Relaxed structures: Ge3O4

Films of Ge3O4 with (010) faces were cut to different thicknesses. Each has the bulk's composition, and bare surfaces. The in-plane lattice was held at the bulk's, and all atoms relaxed.

Ge3O4 (Pbam), relaxed in HSE06:
{"group": "Pbam", "cell": {"a": 7.521, "b": 8.362, "c": 2.903}, "sites": [["Ge", "2a", 0, 0, 0], ["Ge", "4h", 0.1522, 0.6595, 0.5], ["O", "4g", 0.1743, 0.1651, 0], ["O", "4h", 0.1221, 0.8988, 0.5]]}

Ge3O4 (Pbam), relaxed in r2SCAN+rVV10:
{"group": "Pbam", "cell": {"a": 7.212, "b": 8.495, "c": 2.898}, "sites": [["Ge", "2a", 0, 0, 0], ["Ge", "4h", 0.1364, 0.6631, 0.5], ["O", "4g", 0.1816, 0.1623, 0], ["O", "4h", 0.1263, 0.8984, 0.5]]}

The (010) surface of Ge3O4 (Pbam), 8.4 Å film, relaxed in HSE06:
14
Lattice="2.9023 0 0 0 7.5102 0 0 0 20.0254" pbc="T T F"
O 0 2.504 6.551
Ge 1.451 1.364 7.083
O 1.451 4.792 7.221
Ge 0 3.908 7.808
O 1.451 2.641 8.627
O 0 4.884 9.443
Ge 1.451 6.192 9.367
O 0 1.129 10.583
Ge 1.451 2.437 10.659
O 1.451 6.396 11.398
Ge 0 0.153 12.217
O 1.451 1.037 12.804
Ge 1.451 5.119 12.942
O 0 6.259 13.474

The (010) surface of Ge3O4 (Pbam), 8.4 Å film, relaxed in PBEsol:
14
Lattice="2.9187 0 0 0 7.3877 0 0 0 20.0254" pbc="T T F"
O 0 2.448 6.522
Ge 1.459 1.294 7.084
O 1.459 4.771 7.232
Ge 0 3.844 7.811
O 1.459 2.589 8.62
Ge 1.459 6.117 9.346
O 0 4.794 9.472
O 0 1.1 10.553
Ge 1.459 2.424 10.679
O 1.459 6.283 11.406
Ge 0 0.15 12.214
O 1.459 1.077 12.794
Ge 1.459 4.988 12.942
O 0 6.142 13.503

The (010) surface of Ge3O4 (Pbam), 8.4 Å film, relaxed in r2SCAN:
14
Lattice="2.9015 0 0 0 7.4028 0 0 0 20.0254" pbc="T T F"
O 0 2.448 6.53
Ge 1.451 1.302 7.065
O 1.451 4.743 7.183
Ge 0 3.864 7.781
O 1.451 2.59 8.616
O 0 4.824 9.432
Ge 1.451 6.139 9.392
O 0 1.122 10.593
Ge 1.451 2.438 10.633
O 1.451 6.291 11.409
Ge 0 0.163 12.244
O 1.451 1.041 12.842
Ge 1.451 5.004 12.961
O 0 6.15 13.495

The (010) surface of Ge3O4 (Pbam), 8.4 Å film, relaxed in r2SCAN+rVV10:
14
Lattice="2.8981 0 0 0 7.2226 0 0 0 20.0254" pbc="T T F"
O 0 2.364 6.514
Ge 1.449 1.214 7.051
O 1.449 4.663 7.167
Ge 0 3.78 7.76
O 1.449 2.511 8.6
O 0 4.716 9.423
Ge 1.449 6.03 9.413
O 0 1.104 10.603
Ge 1.449 2.419 10.612
O 1.449 6.122 11.425
Ge 0 0.169 12.266
O 1.449 1.052 12.859
Ge 1.449 4.826 12.975
O 0 5.976 13.511

The (010) surface of Ge3O4 (Pbam), 12.5 Å film, relaxed in HSE06:
21
Lattice="2.9023 0 0 0 7.5102 0 0 0 24.2083" pbc="T T F"
O 0 2.598 6.572
Ge 1.451 1.459 7.099
O 1.451 4.877 7.207
Ge 0 4.009 7.814
O 1.451 2.743 8.658
Ge 1.451 6.321 9.302
O 0 5.018 9.42
O 0 1.266 10.677
Ge 1.451 2.574 10.688
O 1.451 6.565 11.298
Ge 0 0 12.104
O 1.451 0.946 12.91
Ge 1.451 4.936 13.52
O 0 6.245 13.531
O 0 2.492 14.788
Ge 1.451 1.189 14.907
O 1.451 4.767 15.55
Ge 0 3.501 16.394
O 1.451 2.633 17.001
Ge 1.451 6.052 17.11
O 0 4.912 17.636

The (010) surface of Ge3O4 (Pbam), 12.5 Å film, relaxed in PBEsol:
21
Lattice="2.9187 0 0 0 7.3877 0 0 0 24.2083" pbc="T T F"
O 0 2.516 6.547
Ge 1.459 1.363 7.107
O 1.459 4.832 7.208
Ge 0 3.927 7.811
O 1.459 2.671 8.652
Ge 1.459 6.221 9.306
O 0 4.9 9.451
O 0 1.215 10.633
Ge 1.459 2.546 10.695
O 1.459 6.399 11.326
Ge 0 0 12.104
O 1.459 0.989 12.882
Ge 1.459 4.841 13.513
O 0 6.173 13.575
O 0 2.488 14.758
Ge 1.459 1.167 14.902
O 1.459 4.717 15.556
Ge 0 3.461 16.398
O 1.459 2.556 17.001
Ge 1.459 6.025 17.102
O 0 4.872 17.661

The (010) surface of Ge3O4 (Pbam), 12.5 Å film, relaxed in r2SCAN:
21
Lattice="2.9015 0 0 0 7.4028 0 0 0 24.2083" pbc="T T F"
O 0 2.553 6.533
Ge 1.451 1.406 7.058
O 1.451 4.837 7.164
Ge 0 3.967 7.778
O 1.451 2.699 8.631
Ge 1.451 6.272 9.299
O 0 4.965 9.398
O 0 1.259 10.669
Ge 1.451 2.575 10.659
O 1.451 6.454 11.293
Ge 0 0 12.104
O 1.451 0.948 12.915
Ge 1.451 4.828 13.55
O 0 6.144 13.54
O 0 2.438 14.811
Ge 1.451 1.131 14.909
O 1.451 4.704 15.578
Ge 0 3.436 16.431
O 1.451 2.565 17.045
Ge 1.451 5.997 17.15
O 0 4.849 17.675

The (010) surface of Ge3O4 (Pbam), 12.5 Å film, relaxed in r2SCAN+rVV10:
21
Lattice="2.8981 0 0 0 7.2226 0 0 0 24.2083" pbc="T T F"
O 0 2.478 6.504
Ge 1.449 1.325 7.027
O 1.449 4.766 7.143
Ge 0 3.886 7.748
O 1.449 2.627 8.603
Ge 1.449 6.166 9.304
O 0 4.861 9.38
Ge 1.449 2.563 10.633
O 0 1.246 10.665
O 1.449 6.274 11.293
Ge 0 0 12.104
O 1.449 0.948 12.915
O 0 5.976 13.543
Ge 1.449 4.66 13.575
O 0 2.362 14.829
Ge 1.449 1.057 14.905
O 1.449 4.596 15.605
Ge 0 3.337 16.46
O 1.449 2.456 17.066
Ge 1.449 5.898 17.181
O 0 4.744 17.704

The (010) surface of Ge3O4 (Pbam), 16.7 Å film, relaxed in HSE06:
28
Lattice="2.9023 0 0 0 7.5102 0 0 0 28.3911" pbc="T T F"
O 0 2.558 6.57
Ge 1.451 1.416 7.091
O 1.451 4.833 7.207
Ge 0 3.967 7.814
O 1.451 2.694 8.656
Ge 1.451 6.283 9.305
O 0 4.978 9.42
O 0 1.226 10.712
Ge 1.451 2.534 10.686
O 1.451 6.528 11.296
Ge 0 7.456 12.127
O 1.451 0.867 12.963
Ge 1.451 4.843 13.427
O 0 6.143 13.503
O 0 2.388 14.888
Ge 1.451 1.088 14.965
O 1.451 4.622 15.428
Ge 0 3.701 16.265
O 1.451 2.773 17.096
O 0 4.981 17.679
Ge 1.451 6.289 17.705
O 0 1.223 18.972
Ge 1.451 2.528 19.086
O 1.451 6.449 19.735
Ge 0 0.211 20.577
O 1.451 1.078 21.184
Ge 1.451 5.171 21.3
O 0 6.313 21.822

The (010) surface of Ge3O4 (Pbam), 16.7 Å film, relaxed in PBEsol:
28
Lattice="2.9187 0 0 0 7.3877 0 0 0 28.3911" pbc="T T F"
O 0 2.486 6.546
Ge 1.459 1.332 7.1
O 1.459 4.799 7.206
Ge 0 3.897 7.81
O 1.459 2.635 8.651
Ge 1.459 6.196 9.309
O 0 4.872 9.45
O 0 1.19 10.669
Ge 1.459 2.522 10.694
O 1.459 6.375 11.319
Ge 0 7.344 12.125
O 1.459 0.918 12.936
Ge 1.459 4.76 13.437
O 0 6.083 13.549
O 0 2.389 14.842
Ge 1.459 1.066 14.954
O 1.459 4.612 15.455
Ge 0 3.65 16.266
O 1.459 2.681 17.072
O 0 4.884 17.722
Ge 1.459 6.216 17.697
O 0 1.178 18.941
Ge 1.459 2.502 19.083
O 1.459 6.329 19.741
Ge 0 0.203 20.581
O 1.459 1.105 21.185
Ge 1.459 5.026 21.291
O 0 6.18 21.846

The (010) surface of Ge3O4 (Pbam), 16.7 Å film, relaxed in r2SCAN:
28
Lattice="2.9015 0 0 0 7.4028 0 0 0 28.3911" pbc="T T F"
O 0 2.511 6.514
Ge 1.451 1.361 7.034
O 1.451 4.792 7.15
Ge 0 3.921 7.763
O 1.451 2.646 8.612
Ge 1.451 6.231 9.288
O 0 4.921 9.384
Ge 1.451 2.532 10.642
O 0 1.218 10.692
O 1.451 6.416 11.276
Ge 0 7.346 12.113
O 1.451 0.865 12.957
Ge 1.451 4.727 13.432
O 0 6.034 13.494
O 0 2.333 14.897
Ge 1.451 1.026 14.959
O 1.451 4.566 15.434
Ge 0 3.645 16.278
O 1.451 2.715 17.115
O 0 4.919 17.7
Ge 1.451 6.234 17.749
O 0 1.22 19.008
Ge 1.451 2.529 19.103
O 1.451 6.347 19.779
Ge 0 0.22 20.628
O 1.451 1.09 21.241
Ge 1.451 5.062 21.357
O 0 6.212 21.877

The (010) surface of Ge3O4 (Pbam), 16.7 Å film, relaxed in r2SCAN+rVV10:
28
Lattice="2.8981 0 0 0 7.2226 0 0 0 28.3911" pbc="T T F"
O 0 2.435 6.472
Ge 1.449 1.279 6.989
O 1.449 4.719 7.113
Ge 0 3.841 7.718
O 1.449 2.573 8.571
O 0 4.82 9.349
Ge 1.449 6.127 9.281
Ge 1.449 2.522 10.602
O 0 1.207 10.683
O 1.449 6.235 11.263
Ge 0 7.162 12.104
O 1.449 0.852 12.955
Ge 1.449 4.545 13.435
O 0 5.852 13.479
O 0 2.241 14.912
Ge 1.449 0.934 14.956
O 1.449 4.463 15.436
Ge 0 3.551 16.287
O 1.449 2.624 17.129
O 0 4.818 17.708
Ge 1.449 6.133 17.789
O 0 1.209 19.042
Ge 1.449 2.516 19.11
O 1.449 6.184 19.82
Ge 0 0.229 20.673
O 1.449 1.108 21.278
Ge 1.449 4.891 21.402
O 0 6.046 21.92

The (010) surface of Ge3O4 (Pbam), 20.9 Å film, relaxed in HSE06:
35
Lattice="2.9023 0 0 0 7.5102 0 0 0 32.574" pbc="T T F"
O 0 2.611 6.568
Ge 1.451 1.469 7.09
O 1.451 4.887 7.207
Ge 0 4.019 7.814
O 1.451 2.747 8.654
Ge 1.451 6.335 9.304
O 0 5.031 9.42
O 0 1.277 10.709
Ge 1.451 2.585 10.686
O 1.451 6.58 11.297
Ge 0 7.508 12.124
O 1.451 0.926 12.957
Ge 1.451 4.894 13.435
O 0 6.198 13.507
O 0 2.441 14.914
Ge 1.451 1.138 14.959
O 1.451 4.666 15.434
Ge 0 3.755 16.287
O 1.451 2.844 17.14
Ge 1.451 6.372 17.615
O 0 5.069 17.66
O 0 1.312 19.067
Ge 1.451 2.616 19.139
O 1.451 6.584 19.617
Ge 0 0.003 20.449
O 1.451 0.93 21.277
Ge 1.451 4.925 21.888
O 0 6.234 21.865
O 0 2.479 23.154
Ge 1.451 1.175 23.27
O 1.451 4.763 23.92
Ge 0 3.491 24.76
O 1.451 2.623 25.367
Ge 1.451 6.041 25.484
O 0 4.899 26.006

The (010) surface of Ge3O4 (Pbam), 20.9 Å film, relaxed in PBEsol:
35
Lattice="2.9187 0 0 0 7.3877 0 0 0 32.574" pbc="T T F"
O 0 2.537 6.548
Ge 1.459 1.382 7.102
O 1.459 4.849 7.209
Ge 0 3.947 7.812
O 1.459 2.685 8.653
Ge 1.459 6.246 9.31
O 0 4.922 9.451
O 0 1.236 10.669
Ge 1.459 2.568 10.696
O 1.459 6.421 11.321
Ge 0 0.002 12.125
O 1.459 0.968 12.935
Ge 1.459 4.803 13.444
O 0 6.129 13.553
O 0 2.427 14.87
Ge 1.459 1.102 14.954
O 1.459 4.645 15.456
Ge 0 3.694 16.287
O 1.459 2.743 17.118
Ge 1.459 6.286 17.62
O 0 4.961 17.704
O 0 1.259 19.021
Ge 1.459 2.585 19.13
O 1.459 6.42 19.639
Ge 0 7.386 20.449
O 1.459 0.966 21.253
Ge 1.459 4.819 21.878
O 0 6.152 21.905
O 0 2.465 23.123
Ge 1.459 1.142 23.264
O 1.459 4.703 23.921
Ge 0 3.441 24.762
O 1.459 2.539 25.365
Ge 1.459 6.006 25.472
O 0 4.851 26.026

The (010) surface of Ge3O4 (Pbam), 20.9 Å film, relaxed in r2SCAN:
35
Lattice="2.9015 0 0 0 7.4028 0 0 0 32.574" pbc="T T F"
O 0 2.565 6.495
Ge 1.451 1.415 7.015
O 1.451 4.846 7.132
Ge 0 3.976 7.744
O 1.451 2.7 8.593
Ge 1.451 6.285 9.269
O 0 4.976 9.365
Ge 1.451 2.584 10.624
O 0 1.27 10.67
O 1.451 6.469 11.259
Ge 0 7.399 12.094
O 1.451 0.925 12.933
Ge 1.451 4.779 13.425
O 0 6.09 13.48
Ge 1.451 1.078 14.936
O 0 2.387 14.909
O 1.451 4.612 15.424
Ge 0 3.701 16.287
O 1.451 2.791 17.15
Ge 1.451 6.325 17.638
O 0 5.016 17.665
O 0 1.313 19.094
Ge 1.451 2.624 19.149
O 1.451 6.477 19.641
Ge 0 0.004 20.48
O 1.451 0.934 21.315
O 0 6.133 21.904
Ge 1.451 4.819 21.95
O 0 2.427 23.209
Ge 1.451 1.118 23.305
O 1.451 4.702 23.981
Ge 0 3.427 24.83
O 1.451 2.557 25.442
Ge 1.451 5.987 25.558
O 0 4.838 26.079

The (010) surface of Ge3O4 (Pbam), 20.9 Å film, relaxed in r2SCAN+rVV10:
35
Lattice="2.8981 0 0 0 7.2226 0 0 0 32.574" pbc="T T F"
O 0 2.479 6.441
Ge 1.449 1.324 6.96
O 1.449 4.764 7.082
Ge 0 3.885 7.687
O 1.449 2.619 8.54
Ge 1.449 6.171 9.249
O 0 4.865 9.318
O 0 1.25 10.643
Ge 1.449 2.565 10.571
O 1.449 6.281 11.232
Ge 0 7.21 12.069
O 1.449 0.912 12.913
Ge 1.449 4.594 13.417
O 0 5.905 13.451
Ge 1.449 0.983 14.915
O 0 2.291 14.92
O 1.449 4.51 15.413
Ge 0 3.611 16.287
O 1.449 2.713 17.161
O 0 4.931 17.654
Ge 1.449 6.24 17.659
O 0 1.317 19.123
Ge 1.449 2.628 19.157
O 1.449 6.311 19.661
Ge 0 0.012 20.505
O 1.449 0.942 21.341
O 0 5.973 21.931
Ge 1.449 4.658 22.003
Ge 1.449 1.051 23.325
O 0 2.358 23.256
O 1.449 4.604 24.034
Ge 0 3.338 24.887
O 1.449 2.459 25.492
Ge 1.449 5.899 25.614
O 0 4.744 26.133
